Relaxed point defects in Ti3AlN (Cmcm)

Each is one defect in a periodic cell, named by the atoms that it adds and removes. Nearby atoms may have rearranged, and its site needn't be the most stable one. Unless it was free, the lattice is the bulk crystal's, which may come from another functional.

One N vacancy (Al10N9Ti30), relaxed in r2SCAN:
49
Lattice="-7.6435 -5.3685 0 -15.287 0 0 -9.1722 0 -8.4171" pbc="T T T"
N -18.333 0 -8.416
Ti -26.056 -1.36 -8.123
Ti -22.866 -1.357 -8.123
Ti -19.854 -1.352 -8.121
Ti -16.815 -1.353 -8.123
Ti -13.778 -1.353 -8.124
Ti -29.068 -5.008 -6.319
Ti -25.975 -4.971 -6.311
Ti -22.944 -4.968 -6.31
Ti -19.848 -5.004 -6.318
Ti -16.817 -5.018 -6.309
Al -24.462 -2.666 -6.34
Al -21.389 -2.698 -6.319
Al -18.325 -2.709 -6.301
Al -15.301 -2.708 -6.298
Al -12.246 -2.701 -6.31
Ti -10.713 -1.366 -4.481
Ti -7.636 -1.369 -4.485
Ti -19.863 -1.344 -4.501
Ti -16.812 -1.325 -4.497
Ti -13.765 -1.332 -4.496
N -25.988 -5.358 -4.205
N -22.929 -5.346 -4.204
N -12.23 0 -4.209
N -9.173 -0.023 -4.213
N -6.115 -0.011 -4.212
Ti -24.467 -3.999 -3.932
Ti -21.389 -4.003 -3.936
Ti -18.337 -4.036 -3.921
Ti -15.291 -4.043 -3.92
Ti -12.24 -4.024 -3.916
Al -19.857 -2.667 -2.107
Al -16.802 -2.661 -2.119
Al -13.778 -2.66 -2.116
Al -10.714 -2.671 -2.099
Al -7.641 -2.702 -2.077
Ti -15.286 -0.351 -2.108
Ti -12.254 -0.364 -2.099
Ti -9.159 -0.401 -2.107
Ti -6.128 -0.397 -2.106
Ti -3.035 -0.361 -2.098
Ti -18.325 -4.016 -0.294
Ti -15.288 -4.016 -0.294
Ti -12.249 -4.016 -0.296
Ti -9.237 -4.012 -0.294
Ti -6.046 -4.009 -0.294
N -12.187 0 -0.001
N -6.127 0 -0.001
N -3.1 0 0.001
